Relaxed surfaces of Ba2IrO5 (Pnma)

Miller indices refer to the conventional cell with roughly a = 7.5 Å, b = 5.8 Å, c = 11.7 Å. A slab's termination, or an adsorbate's site, needn't be the most stable one. Unless it was free, the lattice is the bulk crystal's, which may come from another functional.

A (001) slab (8 Ba, 4 Ir and 20 O atoms), relaxed in r2SCAN:
32
Lattice="5.6843 0 0 0 7.348 0 0 0 26.4927" pbc="T T F"
O 4.263 3.694 8.114
Ba 1.421 3.972 8.073
O 2.921 5.991 8.946
O 5.606 5.991 8.946
O 1.421 1.64 9.341
Ba 4.263 1.106 9.453
Ir 4.263 4.885 9.613
O 0.026 3.727 10.418
O 2.816 3.727 10.418
Ir 1.421 2.422 11.103
O 4.263 5.853 11.327
Ba 1.421 6.161 11.262
O 0.037 1.31 11.695
O 2.806 1.31 11.695
O 1.421 3.436 12.699
Ba 4.263 3.563 12.825
Ba 4.263 7.237 13.668
O 1.421 7.11 13.794
O 0.037 4.984 14.797
O 2.806 4.984 14.797
O 4.263 2.179 15.166
Ba 1.421 2.487 15.231
Ir 1.421 6.096 15.39
O 0.026 0.053 16.075
O 2.816 0.053 16.075
Ir 4.263 1.211 16.88
Ba 4.263 4.78 17.04
O 1.421 5.314 17.151
O 2.921 2.317 17.546
O 5.606 2.317 17.546
O 4.263 0.02 18.379
Ba 1.421 0.298 18.419

A (101) slab (16 Ba, 8 Ir and 40 O atoms), relaxed in r2SCAN:
64
Lattice="5.6843 0 0 0 13.6915 0 0 0 27.43" pbc="T T F"
O 0.028 13.412 8.02
O 2.814 13.412 8.02
Ba 4.263 6.293 8.286
O 1.421 6.481 8.261
Ba 4.263 1.827 9.018
Ir 1.421 13.511 9.196
O 1.421 1.688 9.306
O 4.263 8.829 9.331
O 0.01 4.392 9.421
O 2.832 4.392 9.421
Ba 1.421 8.917 9.414
Ba 4.263 11.624 9.401
O 1.421 11.516 9.474
Ir 1.421 5.484 9.924
O 2.866 6.845 10.561
O 5.661 6.845 10.561
O 2.866 13.555 10.7
O 5.661 13.555 10.7
Ir 4.263 8.154 11.178
O 4.263 1.996 11.709
O 1.421 4.87 11.708
O 2.894 9.311 11.699
O 5.632 9.311 11.699
Ba 4.263 4.631 11.863
Ir 4.263 0.088 12.133
Ba 1.421 2.097 12.076
Ba 1.421 11.717 12.119
O 4.263 11.877 12.267
O 4.263 7.279 12.912
Ba 1.421 7.432 13.132
O 2.888 0.252 13.391
O 5.638 0.252 13.391
O 0.046 3.69 14.04
O 2.796 3.69 14.04
Ba 4.263 10.202 14.3
O 1.421 10.355 14.518
O 1.421 5.756 15.164
Ir 1.421 3.854 15.298
Ba 4.263 5.917 15.312
Ba 4.263 1.846 15.354
Ba 1.421 13.003 15.569
O 1.421 1.946 15.721
O 0.052 8.323 15.731
O 2.79 8.323 15.731
O 4.263 12.763 15.723
Ir 1.421 9.479 16.252
O 0.023 4.079 16.731
O 2.819 4.079 16.731
O 0.023 10.789 16.869
O 2.819 10.789 16.869
Ir 4.263 12.149 17.506
Ba 1.421 6.009 18.031
O 4.263 6.117 17.956
Ba 4.263 8.716 18.016
O 2.852 13.241 18.01
O 5.675 13.241 18.01
O 4.263 2.254 18.125
O 1.421 8.804 18.099
Ir 4.263 4.122 18.234
Ba 1.421 2.115 18.413
Ba 1.421 11.34 19.145
O 4.263 11.152 19.169
O 2.87 4.221 19.411
O 5.656 4.221 19.411

A (102) slab (24 Ba, 12 Ir and 60 O atoms), relaxed in r2SCAN:
96
Lattice="5.6843 0 0 0 18.6931 0 0 0 29.4234" pbc="T T F"
O 4.788 1.474 7.97
O 1.411 11.107 8.057
Ba 4.254 10.905 8.154
O 4.251 13.575 8.312
O 2.471 0.217 8.376
Ba 1.415 13.68 8.405
Ba 1.331 2.569 8.942
Ir 4.104 0.555 9.325
O 4.279 17.477 9.662
O 2.827 9.482 9.836
O 5.682 9.477 9.835
Ba 1.34 17.182 9.874
O 2.764 4.65 10.014
O 0.04 4.674 10.048
Ir 1.411 10.681 9.968
O 2.821 12.179 10.125
O 5.681 12.177 10.124
Ir 4.25 13.634 10.237
Ba 4.264 7.006 10.339
O 5.638 14.911 10.348
O 0.053 0.857 10.406
O 2.865 14.914 10.352
O 3.097 1.442 10.545
O 1.438 6.97 10.622
Ir 1.427 5.197 11.188
O 1.409 10.664 11.851
Ba 4.287 3.352 11.976
Ba 4.255 10.574 12.045
O 1.41 3.42 12.061
O 4.253 13.383 12.17
Ba 1.417 13.635 12.327
O 2.884 5.689 12.523
Ba 4.259 16.568 12.46
O 1.45 16.909 12.541
O 0.017 5.735 12.553
Ba 1.374 0.914 12.842
O 4.258 8.036 12.832
O 4.203 0.826 13.033
Ba 1.419 8.256 13.148
Ir 4.271 6.358 13.835
O 0.065 15.286 14.297
O 2.788 10.395 14.435
O 2.794 15.33 14.362
Ba 1.433 4.378 14.543
O 0.044 10.42 14.452
Ir 1.401 16.583 14.51
O 4.282 4.604 14.557
O 5.625 17.971 14.655
O 2.783 18.042 14.762
Ir 4.244 0.736 14.907
O 1.44 12.716 14.859
Ba 4.275 12.941 14.874
O 2.886 6.899 14.964
O 5.63 6.924 14.981
O 2.907 2.033 15.12
O 5.636 1.989 15.055
Ir 1.429 10.961 15.582
Ba 4.261 9.063 16.268
O 1.361 16.494 16.384
O 1.416 9.283 16.585
Ba 4.216 16.405 16.575
O 4.292 0.41 16.875
O 0.041 11.63 16.894
O 2.859 11.584 16.864
Ba 1.417 0.751 16.957
Ba 4.26 3.684 17.089
O 1.411 3.936 17.247
Ba 1.413 6.745 17.372
O 4.252 13.899 17.355
Ba 1.445 13.968 17.441
O 4.252 6.655 17.565
Ir 4.27 12.122 18.229
O 4.28 10.349 18.795
O 0.255 15.877 18.872
O 2.895 16.462 19.01
O 0.023 2.405 19.065
O 2.796 2.408 19.068
Ba 1.422 10.313 19.078
Ir 1.408 3.685 19.18
O 2.839 5.142 19.293
O 5.663 5.14 19.292
Ir 4.253 6.638 19.448
O 2.882 12.645 19.369
O 5.606 12.67 19.403
Ba 4.182 0.137 19.542
O 2.841 7.842 19.582
O 5.67 7.837 19.581
O 1.437 18.536 19.755
Ir 1.262 16.765 20.091
Ba 4.173 14.75 20.475
Ba 4.258 3.639 21.012
O 5.313 17.102 21.04
O 1.41 3.744 21.105
Ba 1.413 6.414 21.262
O 4.254 6.212 21.36
O 1.946 15.846 21.447
